Relaxed structures from a DFT study of an O vacancy near the interface of amorphous Al2O3 on amorphous InGa3Zn2O8

They can include metastable forms and reference structures, such as a clean host or a free molecule. Learned potentials proposed many of the starting structures, and made any amorphous part.

A reaction's end (Al52Ga30HIn10O157Zn20, charge +1), relaxed in r2SCAN:
270
Lattice="11 0 0 0 11 0 0 0 25.3497" pbc="T T T"
Ga 8.356 3.854 0.241
O 7.883 9.376 0.217
O 0.271 9.939 0.295
In 2.514 3.953 0.447
Zn 3.537 0.701 0.622
Zn 7.528 0.302 0.716
O 5.944 7.112 0.937
Ga 9.587 9.093 0.939
Ga 5.577 5.236 0.992
Ga 3.203 7.327 1.071
O 5.766 3.178 1.234
O 8.91 5.415 1.204
O 3.697 5.54 1.178
In 10.903 6.171 1.19
O 1.397 7.723 1.224
H 3.082 10.249 1.463
O 2.977 2.29 1.644
O 8.983 2.78 1.636
Zn 10.929 2.879 1.717
O 0.347 0.971 1.782
Zn 1.47 10.193 1.91
O 8.948 10.553 2.145
O 6.224 0.319 2.179
O 0.816 4.489 2.312
O 9.827 7.771 2.321
O 4.052 8.193 2.524
Ga 6.012 2.067 2.637
Zn 8.277 6.406 2.816
O 5.914 5.453 2.874
Ga 10.206 0.389 3.197
Ga 5.579 7.278 3.177
Zn 8.667 3.637 3.297
O 7.251 7.967 3.324
Ga 2.833 2.004 3.428
In 7.268 9.998 3.486
Ga 3.846 9.714 3.576
O 0.355 9.86 3.567
O 2.739 0.198 3.758
O 4.62 2.49 3.9
Ga 10.756 8.079 3.889
O 7.238 2.406 3.981
Zn 4.717 4.571 4.009
O 1.025 6.757 3.982
Ga 1.29 4.835 4.065
O 9.976 1.89 4.283
O 8.703 5.198 4.329
O 5.419 9.903 4.478
O 1.758 2.899 4.556
O 3.066 5.194 4.821
O 8.676 10.685 4.925
O 5.024 7.252 5.061
O 2.974 8.965 5.137
Zn 1.575 10.361 5.08
Ga 8.298 1.509 5.256
Zn 2.481 7.1 5.27
Ga 5.501 2.407 5.594
O 10.046 8.014 5.567
O 5.893 4.222 5.675
O 0.52 4.683 5.801
Zn 10.698 2.914 5.864
Ga 4.771 8.882 6.019
O 6.681 1.145 6.218
In 7.812 4.959 6.242
Zn 4.852 5.9 6.38
O 8.777 2.837 6.54
In 2.452 3.841 6.541
Zn 10.705 6.337 6.487
O 4.024 2.39 6.735
In 9.067 9.499 6.67
O 0.567 10.341 6.657
O 4.565 10.47 7.043
O 1.507 7.118 7.106
O 7.002 9.107 7.113
O 0.957 2.466 7.437
O 9.229 5.718 7.484
Ga 6.348 10.794 7.516
O 6.333 6.032 7.624
O 3.667 5.116 7.732
Ga 0.895 8.746 7.656
Zn 1.509 0.598 7.754
O 4.247 8.042 7.798
O 8.732 0.131 8.132
O 10.167 8.674 8.339
Ga 4.421 1.896 8.457
In 8.019 2.21 8.501
Zn 2.94 6.716 8.718
Ga 3.858 9.782 8.685
O 6.11 1.197 8.769
In 6.197 7.807 8.8
O 3.122 0.712 8.9
Ga 5.431 4.826 8.905
O 2.023 9.467 8.866
O 7.122 4.016 9.032
Ga 0.365 2.74 9.207
Zn 8.784 5.125 9.254
O 9.644 3.212 9.538
O 4.479 3.3 9.637
O 5.547 9.733 9.581
O 0.228 0.861 9.667
O 1.611 3.956 9.81
Ga 9.554 10.964 9.83
Ga 9.562 7.888 9.875
O 4.876 6.296 9.958
O 7.825 7.333 9.957
Zn 1.871 0.016 10.351
O 10.074 6.21 10.376
O 2.061 6.934 10.533
Zn 6.291 0.258 10.609
O 8.198 1.036 10.587
Ga 3.078 3.34 10.817
O 9.847 9.466 10.929
In 0.754 5.381 11.198
O 3.02 9.795 11.258
O 2.432 1.736 11.474
In 9.164 2.619 11.692
Zn 7.905 6.334 11.727
Ga 4.499 6.34 11.773
Ga 2.214 8.277 11.832
O 3.544 4.672 12.027
O 5.296 1.045 12.066
O 0.015 3.526 12.072
O 8.206 4.474 12.125
O 6.127 6.915 12.394
Zn 3.656 0.169 12.496
O 10.283 1.036 12.78
Ga 1.055 1.552 12.757
Ga 9.89 9.131 12.815
O 3.51 7.465 12.921
O 8.537 7.866 12.936
O 0.657 8.337 12.948
O 0.682 5.656 13.285
Ga 6.187 1.881 13.404
O 1.954 0.042 13.456
Ga 6.779 8.255 13.532
O 8.035 2.122 13.613
O 5.992 3.693 13.656
Zn 4.101 4.123 13.763
Al 7.833 4.112 13.818
O 6.595 10.052 13.756
Al 0.18 4.075 13.862
O 1.396 2.78 14.023
Al 0.732 7.087 14.254
O 9.733 10.028 14.418
Ga 9.455 0.942 14.566
O 9.543 4.039 14.581
O 7.512 5.627 14.779
Al 3.77 7.517 14.767
O 4.221 5.72 14.985
O 5.537 1.375 15.114
O 5.784 7.631 15.068
O 3.408 9.315 15.057
Al 2.035 10.482 15.102
O 2.125 6.845 15.249
O 10.363 7.295 15.31
Al 6.501 10.855 15.296
O 3.325 3.448 15.509
Al 5.891 5.807 15.61
Al 8.805 6.503 15.711
Al 1.529 2.521 15.8
O 0.858 4.316 15.823
Al 2.558 5.163 15.842
O 8.093 0.379 15.902
O 10.571 1.918 15.859
Al 9.983 9.007 15.932
O 2.342 0.954 16.02
O 0.721 9.662 16.013
O 8.297 8.225 16.066
Al 4.832 2.714 16.161
Al 9.852 3.577 16.367
O 5.86 4.145 16.468
O 5.779 9.821 16.502
Al 6.627 8.229 16.724
Al 4.112 9.368 16.703
O 8.158 2.889 16.95
O 9.049 5.201 16.925
O 4.126 7.662 17.017
O 6.737 6.392 17.17
Al 7.376 4.443 17.358
Al 8.052 1.225 17.465
O 2.652 5.324 17.592
O 2.977 10.204 17.64
O 4.393 1.964 17.655
O 1.639 2.587 17.743
Al 1.217 9.635 17.744
Al 2.773 1.034 17.894
Al 2.954 6.995 18.149
O 10.272 9.134 18.084
O 10.418 3.488 18.178
O 1.488 7.974 18.226
O 6.623 0.645 18.331
Al 1.293 4.351 18.346
O 6.942 8.57 18.448
O 9.451 0.827 18.475
Al 0.018 1.816 18.512
O 1.002 0.227 18.556
O 0.219 5.745 18.606
Al 9.555 5.078 18.947
Al 7.338 6.864 18.922
Al 10.847 7.458 18.951
O 7.593 4.803 19.082
O 9.087 6.888 19.078
Al 5.217 1.591 19.208
Al 9.531 10.252 19.333
Al 6.469 10.093 19.36
O 3.481 0.958 19.663
O 4.838 9.366 19.694
O 3.543 6.819 19.787
O 6.018 2.954 20.14
O 1.992 4.25 20.068
O 6.058 6.48 20.1
O 0.574 1.909 20.223
O 8.036 10.079 20.237
Al 1.091 0.157 20.45
Al 6.235 4.739 20.53
O 5.791 0.499 20.628
O 2.223 9.753 20.613
O 9.859 4.713 20.675
O 0.277 7.522 20.678
Al 4.993 7.848 20.677
O 10.541 10.328 20.743
Al 3.894 10.513 20.679
Al 3.022 5.516 20.832
Al 1.396 3.034 21.237
O 4.46 4.665 21.446
Al 6.622 1.861 21.488
Al 0.12 5.845 21.521
Al 1.821 8.157 21.552
O 6.311 8.577 21.71
O 1.866 6.246 21.937
O 3.677 8.143 21.947
Al 7.68 9.57 21.904
O 8.306 2.351 21.984
O 7.259 4.899 22.047
O 2.783 2.457 22.244
Al 8.948 4.224 22.151
O 1.089 0.423 22.252
O 0.485 3.957 22.393
O 4.008 10.916 22.507
Al 10.713 10.184 22.559
Al 4.201 3.424 22.687
O 9.19 9.068 22.7
O 9.88 6.037 22.775
O 7.172 0.081 22.888
O 5.688 2.481 22.87
Al 2.566 0.831 23.018
O 0.902 8.851 23.054
Al 8.489 1.346 23.461
Al 6.649 5.756 23.487
Al 9.327 7.486 23.527
Al 4.273 7.909 23.563
Al 5.457 10.765 23.567
O 5.083 6.4 23.658
O 10.013 0.491 23.855
O 9.306 3.784 23.951
O 7.674 7.101 24.029
Al 0.073 3.975 24.065
O 5.439 9.125 24.262
O 4.08 3.504 24.453
O 2.105 0.6 24.67
O 2.928 8.072 24.71
Al 5.748 2.615 24.786
O 6.69 4.529 24.84
Al 1.089 8.44 24.818
O 5.139 0.868 24.92
O 7.571 1.906 24.887
O 0.969 5.176 24.986
O 10.318 7.729 24.986
O 0.502 2.616 25.116
Al 6.696 8.155 25.103
Al 0.379 0.789 25.172

A reaction's end (Al52Ga30HIn10O157Zn20, charge +1), relaxed in r2SCAN:
270
Lattice="11 0 0 0 11 0 0 0 25.3497" pbc="T T T"
Ga 8.366 3.833 0.213
O 7.899 9.361 0.224
O 0.348 9.842 0.346
In 2.553 3.857 0.469
Zn 7.614 0.306 0.736
O 5.841 7.17 0.922
Zn 3.809 0.484 1.019
Ga 5.607 5.22 0.965
Ga 3.23 7.239 0.991
Ga 9.586 9.034 0.982
O 3.735 5.461 1.113
O 1.404 7.481 1.097
O 5.748 3.178 1.205
O 8.873 5.382 1.219
In 10.883 6.059 1.224
O 9.074 2.752 1.553
O 2.978 2.194 1.689
Zn 0.009 2.792 1.705
O 0.324 0.897 1.759
Zn 1.597 10.295 1.995
O 6.226 0.368 2.132
O 8.952 10.538 2.136
O 0.816 4.401 2.332
O 9.848 7.737 2.346
Ga 6.043 2.114 2.633
O 3.874 7.95 2.605
O 6.013 5.476 2.815
Zn 8.281 6.414 2.853
Ga 5.602 7.316 3.058
Zn 8.769 3.668 3.212
O 7.26 8.016 3.245
Ga 10.191 0.336 3.252
Ga 3.733 9.893 3.295
Ga 2.838 2.07 3.512
In 7.225 10.039 3.491
O 0.369 9.85 3.578
O 4.659 2.535 3.889
O 7.333 2.472 3.873
O 1.012 6.716 3.85
Ga 10.777 8.066 3.923
Zn 4.817 4.605 3.975
O 2.714 0.359 4.051
Ga 1.274 4.829 4.088
O 10.027 1.911 4.255
O 8.765 5.201 4.306
Zn 2.868 7.139 4.302
O 5.302 9.863 4.283
O 1.743 2.967 4.617
O 3.113 5.194 4.666
O 2.9 8.956 4.943
O 8.708 10.735 4.856
O 5.007 7.255 4.965
Ga 8.313 1.578 5.193
Zn 1.554 10.344 5.156
Ga 5.463 2.455 5.608
O 10.095 8.037 5.611
O 5.919 4.25 5.652
O 0.529 4.735 5.835
Zn 10.72 2.937 5.866
Ga 4.58 8.915 5.851
O 6.655 1.139 6.055
In 7.833 4.989 6.21
Zn 4.823 5.983 6.358
O 8.767 2.881 6.494
In 2.442 3.912 6.556
Zn 10.758 6.364 6.591
O 4.013 2.443 6.745
In 9.157 9.603 6.659
O 0.533 10.318 6.723
O 4.537 10.483 6.921
O 7.114 9.194 7.125
O 0.954 2.494 7.45
Ga 6.314 10.823 7.369
O 9.202 5.769 7.481
O 1.353 7.067 7.486
O 6.33 6.071 7.579
O 3.696 5.139 7.708
O 4.236 8.073 7.683
Zn 1.487 0.625 7.774
Ga 0.855 8.753 7.793
O 8.853 0.272 8.049
Ga 4.435 1.943 8.46
In 8.041 2.238 8.471
O 10.11 8.88 8.48
Ga 3.864 9.804 8.591
O 6.127 1.2 8.661
Zn 2.924 6.747 8.694
In 6.207 7.858 8.712
O 3.151 0.741 8.88
Ga 5.431 4.871 8.871
O 2.053 9.53 8.9
O 7.114 4.039 9.001
Ga 0.366 2.768 9.224
Zn 8.774 5.159 9.242
O 9.638 3.244 9.52
O 5.509 9.743 9.53
O 4.503 3.331 9.648
O 0.262 0.888 9.693
O 1.633 3.986 9.794
Ga 9.602 10.932 9.751
O 4.853 6.344 9.911
Ga 9.501 7.925 9.925
O 7.779 7.327 9.954
Zn 1.931 0.06 10.364
O 10.07 6.25 10.368
Zn 6.297 0.256 10.536
O 8.211 1.005 10.531
O 2.143 6.96 10.616
Ga 3.09 3.373 10.816
O 9.804 9.494 10.985
In 0.776 5.441 11.148
O 3.013 9.831 11.329
O 2.454 1.783 11.519
In 9.137 2.583 11.65
Zn 7.851 6.313 11.722
Ga 4.439 6.393 11.724
Ga 2.213 8.32 11.901
O 5.327 1.038 12.03
O 10.999 3.535 11.956
O 3.536 4.704 12.028
O 8.228 4.464 12.137
O 6.086 6.905 12.386
Zn 3.687 0.19 12.529
O 10.301 1.098 12.822
Ga 1.083 1.58 12.803
Ga 9.861 9.115 12.837
O 8.511 7.843 12.945
O 3.511 7.485 12.966
O 0.646 8.344 12.994
O 0.626 5.654 13.268
Ga 6.186 1.874 13.389
O 1.977 0.094 13.502
Ga 6.748 8.243 13.521
O 8.032 2.12 13.611
O 5.992 3.687 13.65
Al 0.06 4.062 13.671
Al 7.829 4.096 13.823
Zn 4.117 4.16 13.756
O 6.575 10.04 13.759
O 1.292 2.87 14.072
Al 0.718 7.064 14.267
O 9.725 10.031 14.426
Ga 9.456 0.95 14.58
O 9.559 4.034 14.593
O 7.515 5.609 14.786
Al 3.761 7.506 14.799
O 4.226 5.714 15.015
O 5.524 1.366 15.097
O 5.786 7.622 15.078
O 3.38 9.307 15.082
Al 2.019 10.484 15.133
O 2.111 6.797 15.257
O 10.353 7.286 15.325
Al 6.494 10.85 15.294
O 3.315 3.436 15.495
Al 5.898 5.795 15.619
Al 8.794 6.496 15.729
Al 1.48 2.517 15.843
O 8.086 0.373 15.905
O 10.565 1.903 15.892
Al 2.583 5.14 15.884
Al 9.973 9.001 15.931
O 2.322 0.96 16.04
O 0.701 9.664 16.042
O 0.888 4.285 16.141
O 8.293 8.222 16.081
Al 4.819 2.701 16.154
Al 9.88 3.574 16.394
O 5.86 4.126 16.469
O 5.769 9.822 16.506
Al 6.616 8.224 16.723
Al 4.101 9.377 16.716
O 8.162 2.872 16.946
O 9.046 5.186 16.934
O 4.125 7.67 17.023
O 6.74 6.381 17.172
Al 7.378 4.417 17.358
Al 8.059 1.212 17.471
O 2.723 5.328 17.627
O 4.391 1.948 17.655
O 2.96 10.203 17.657
O 1.627 2.525 17.815
Al 1.199 9.622 17.773
Al 2.763 1.028 17.918
O 10.27 9.11 18.124
O 10.385 3.457 18.225
Al 1.261 4.354 18.214
Al 2.967 6.998 18.165
O 6.625 0.632 18.336
O 1.493 7.965 18.252
O 6.934 8.556 18.448
O 9.442 0.805 18.503
O 0.977 0.19 18.617
Al 0.011 1.799 18.564
O 0.204 5.739 18.589
Al 7.334 6.851 18.92
Al 9.555 5.055 18.96
Al 10.839 7.438 18.965
O 7.585 4.777 19.085
O 9.076 6.866 19.103
Al 5.219 1.574 19.205
Al 6.468 10.078 19.355
Al 9.531 10.232 19.36
O 3.49 0.946 19.677
O 4.837 9.347 19.697
O 3.541 6.83 19.812
O 1.972 4.257 20.027
O 6.018 2.93 20.146
O 6.054 6.461 20.098
O 8.027 10.046 20.249
O 0.552 1.87 20.288
Al 1.067 0.132 20.502
Al 6.244 4.718 20.515
O 5.794 0.472 20.63
O 9.858 4.693 20.687
O 0.272 7.495 20.697
Al 4.984 7.826 20.678
O 2.213 9.747 20.652
Al 3.893 10.492 20.677
Al 3.009 5.494 20.809
O 10.52 10.309 20.795
Al 1.395 3.059 21.193
O 4.455 4.648 21.431
Al 6.63 1.832 21.481
Al 0.116 5.815 21.544
Al 1.821 8.125 21.559
O 6.297 8.536 21.73
O 1.873 6.225 21.948
Al 7.662 9.539 21.911
O 8.306 2.326 21.985
O 3.671 8.15 21.953
O 7.247 4.876 22.053
O 2.769 2.455 22.234
Al 8.95 4.22 22.165
O 1.081 0.374 22.342
O 0.505 3.955 22.383
O 4.009 10.91 22.512
Al 10.687 10.115 22.592
Al 4.21 3.407 22.665
O 9.166 9.021 22.71
O 9.837 5.995 22.781
O 7.174 0.063 22.89
O 5.675 2.424 22.865
Al 2.591 0.853 22.983
O 0.885 8.791 23.083
Al 8.488 1.334 23.469
Al 6.616 5.756 23.47
Al 9.29 7.444 23.542
Al 4.289 7.936 23.554
Al 5.465 10.786 23.575
O 5.048 6.397 23.668
O 9.977 0.408 23.915
O 9.35 3.672 23.947
O 7.636 7.088 24.044
Al 0.125 3.808 24.053
O 5.455 9.144 24.253
O 4.075 3.458 24.424
O 2.223 0.338 24.707
O 2.952 8.197 24.72
H 2.435 10.385 24.665
Al 5.716 2.569 24.786
O 6.704 4.536 24.822
Al 1.042 8.31 24.837
O 5.074 0.843 24.942
O 7.541 1.886 24.882
O 0.67 2.409 25.001
O 0.939 5.004 25.027
O 10.268 7.682 25.001
Al 6.691 8.174 25.109
Al 0.327 0.651 25.218

A reaction's end (Al52Ga30HIn10O157Zn20, charge +1), relaxed in HSE06:
270
Lattice="11 0 0 0 11 0 0 0 25.3497" pbc="T T T"
Ga 8.361 3.954 0.23
O 7.85 9.351 0.232
O 0.264 9.924 0.275
In 2.511 3.924 0.395
Zn 3.52 0.698 0.625
Zn 7.479 0.281 0.696
O 5.627 7.142 0.695
Ga 9.572 9.095 0.919
Ga 5.517 5.23 0.963
Ga 3.418 7.343 0.973
O 5.769 3.188 1.218
O 3.649 5.494 1.166
O 8.93 5.505 1.163
In 10.958 6.213 1.204
O 1.519 7.782 1.197
O 2.975 2.296 1.637
O 8.977 2.873 1.606
H 3.069 10.271 1.579
O 0.334 1.012 1.723
Zn 10.923 2.91 1.659
Zn 1.464 9.782 1.858
O 8.961 10.544 2.147
O 6.228 0.331 2.203
O 0.76 4.522 2.329
O 9.872 7.797 2.312
Ga 6.024 2.087 2.626
O 4.067 8.195 2.559
O 5.881 5.538 2.817
Zn 8.287 6.424 2.795
Ga 10.271 0.405 3.116
O 7.214 7.996 3.126
Zn 8.663 3.653 3.299
Ga 5.55 7.317 3.314
Ga 2.844 2.011 3.419
In 7.284 10.001 3.48
Ga 3.866 9.746 3.572
O 0.386 9.86 3.555
O 2.832 0.246 3.872
O 4.634 2.539 3.877
Ga 10.722 8.103 3.922
O 7.256 2.414 3.961
Zn 4.713 4.607 3.976
O 0.976 6.77 3.995
Ga 1.285 4.846 4.061
O 9.986 1.838 4.282
O 8.656 5.224 4.319
O 1.783 2.934 4.538
O 5.447 9.822 4.479
O 3.063 5.233 4.816
O 8.614 10.661 4.97
O 5.107 7.233 5.142
O 2.986 8.933 5.116
Zn 1.603 10.36 5.077
Ga 8.296 1.495 5.234
Zn 2.41 7.101 5.294
Ga 5.484 2.44 5.579
O 5.892 4.248 5.643
O 9.994 8.031 5.578
O 0.512 4.682 5.791
Zn 10.683 2.912 5.87
Ga 4.723 8.86 6.032
O 6.649 1.163 6.175
In 7.797 4.954 6.234
Zn 4.835 5.865 6.432
O 8.757 2.826 6.522
In 2.439 3.844 6.526
Zn 10.685 6.343 6.488
O 4.033 2.419 6.74
In 9.068 9.524 6.71
O 0.609 10.33 6.665
O 4.544 10.45 7.036
O 1.472 7.133 7.119
O 7.03 9.142 7.195
O 0.958 2.482 7.447
Ga 6.316 10.816 7.445
O 9.21 5.693 7.464
O 3.614 5.106 7.742
O 6.321 6.009 7.669
Ga 0.896 8.76 7.693
Zn 1.494 0.61 7.777
O 4.243 8.033 7.806
O 8.815 0.175 8.141
O 10.165 8.674 8.354
Ga 4.428 1.902 8.456
In 8.039 2.197 8.508
O 6.117 1.174 8.741
Zn 2.935 6.699 8.747
Ga 3.86 9.777 8.696
In 6.187 7.814 8.818
O 3.134 0.713 8.893
O 2.037 9.46 8.897
O 7.133 3.987 9.049
Ga 5.458 4.819 8.959
Ga 0.376 2.744 9.224
Zn 8.797 5.113 9.245
O 9.655 3.203 9.542
O 4.478 3.296 9.641
O 5.502 9.705 9.63
O 0.256 0.869 9.68
O 1.608 3.953 9.853
Ga 9.542 7.895 9.887
Ga 9.579 10.982 9.852
O 4.872 6.287 9.981
O 7.814 7.324 9.963
Zn 1.912 0.034 10.37
O 10.076 6.218 10.363
Zn 6.288 0.25 10.601
O 8.21 1.043 10.593
O 2.059 6.917 10.568
Ga 3.084 3.34 10.838
O 9.833 9.469 10.941
In 0.729 5.384 11.213
O 2.998 9.786 11.307
O 2.44 1.738 11.501
In 9.166 2.622 11.707
Zn 7.884 6.333 11.748
Ga 4.489 6.34 11.796
Ga 2.21 8.262 11.863
O 3.581 4.656 12.043
O 5.316 1.025 12.088
O 10.995 3.545 12.084
O 8.197 4.466 12.14
O 6.113 6.922 12.412
Zn 3.68 0.134 12.534
O 10.302 1.052 12.795
Ga 1.078 1.534 12.795
Ga 9.885 9.114 12.826
O 8.521 7.871 12.943
O 3.503 7.453 12.953
O 0.645 8.32 12.963
O 0.681 5.65 13.296
Ga 6.203 1.862 13.426
O 1.976 0.045 13.5
O 8.047 2.108 13.618
Ga 6.769 8.253 13.552
O 6.008 3.671 13.685
Zn 4.127 4.122 13.785
Al 7.836 4.103 13.833
O 6.583 10.044 13.788
Al 0.172 4.069 13.866
O 1.392 2.788 14.035
Al 0.729 7.074 14.269
O 9.733 10.028 14.417
Ga 9.458 0.944 14.571
O 9.542 4.035 14.593
O 7.514 5.619 14.794
Al 3.765 7.507 14.809
O 4.224 5.713 15.008
O 5.543 1.367 15.132
O 5.792 7.621 15.09
O 3.41 9.307 15.079
Al 2.043 10.477 15.143
O 2.119 6.825 15.263
O 10.353 7.292 15.312
Al 6.5 10.846 15.326
O 3.33 3.442 15.52
Al 5.896 5.801 15.627
Al 8.797 6.499 15.731
Al 1.52 2.521 15.813
O 0.857 4.308 15.842
O 8.096 0.377 15.91
O 10.57 1.918 15.862
Al 2.559 5.147 15.853
Al 9.985 9.004 15.922
O 2.336 0.961 16.04
O 0.713 9.659 16.028
O 8.304 8.225 16.081
Al 4.834 2.709 16.177
Al 9.857 3.572 16.374
O 5.864 4.14 16.483
O 5.777 9.806 16.523
Al 6.636 8.221 16.738
Al 4.111 9.356 16.727
O 9.053 5.194 16.932
O 8.165 2.884 16.956
O 4.105 7.646 17.006
O 6.75 6.385 17.174
Al 7.385 4.435 17.36
Al 8.055 1.222 17.471
O 2.644 5.313 17.598
O 2.958 10.201 17.631
O 4.397 1.956 17.668
O 1.636 2.584 17.755
Al 1.204 9.631 17.761
Al 2.772 1.032 17.904
Al 2.939 6.982 18.143
O 10.28 9.132 18.105
O 10.421 3.489 18.184
O 1.484 7.969 18.234
O 6.63 0.632 18.332
Al 1.28 4.348 18.345
O 9.459 0.831 18.474
Al 0.022 1.819 18.516
O 6.935 8.547 18.464
O 0.995 0.229 18.566
O 0.216 5.744 18.609
Al 9.555 5.077 18.949
Al 7.341 6.845 18.928
Al 10.84 7.455 18.954
O 7.597 4.795 19.081
O 9.086 6.879 19.076
Al 5.226 1.567 19.213
Al 9.545 10.262 19.333
Al 6.47 10.077 19.375
O 4.819 9.367 19.649
O 3.489 0.942 19.663
O 3.556 6.803 19.768
O 6.045 2.927 20.14
O 1.98 4.255 20.066
O 6.059 6.457 20.097
O 0.572 1.915 20.229
O 8.051 10.086 20.221
Al 1.076 0.166 20.455
Al 6.235 4.716 20.524
O 5.807 0.478 20.626
Al 4.997 7.844 20.631
O 2.191 9.758 20.59
O 9.86 4.715 20.678
O 0.266 7.518 20.677
Al 3.869 10.479 20.666
Al 3.03 5.507 20.817
O 10.53 10.342 20.757
Al 1.393 3.044 21.237
O 4.454 4.614 21.4
Al 6.647 1.835 21.484
Al 0.125 5.843 21.518
Al 1.81 8.162 21.522
O 6.321 8.605 21.63
O 1.88 6.261 21.913
O 3.672 8.205 21.876
Al 7.689 9.582 21.884
O 8.322 2.354 21.989
O 7.265 4.883 22.038
Al 8.949 4.217 22.144
O 1.081 0.426 22.253
O 2.769 2.461 22.253
O 0.493 3.986 22.387
O 3.996 10.935 22.48
Al 10.709 10.193 22.567
Al 4.214 3.399 22.663
O 9.182 9.072 22.711
O 9.884 6.041 22.777
O 7.184 0.099 22.861
O 5.692 2.446 22.861
Al 2.557 0.831 23.01
O 0.9 8.853 23.03
Al 6.644 5.769 23.448
O 5.079 6.41 23.437
Al 8.501 1.361 23.47
Al 9.329 7.487 23.532
Al 4.293 7.931 23.471
Al 5.455 10.812 23.517
O 10.018 0.497 23.868
O 9.31 3.788 23.951
O 7.663 7.11 24.026
Al 0.074 4.001 24.054
O 5.449 9.157 24.166
O 4.101 3.503 24.428
O 2.96 8.059 24.636
O 2.116 0.566 24.663
Al 5.757 2.597 24.778
O 6.682 4.576 24.836
Al 1.121 8.427 24.769
O 5.136 0.856 24.919
O 7.558 1.892 24.882
O 0.963 5.184 24.999
O 10.345 7.726 24.981
O 0.559 2.631 25.071
Al 6.648 8.174 25.05
Al 0.404 0.785 25.192
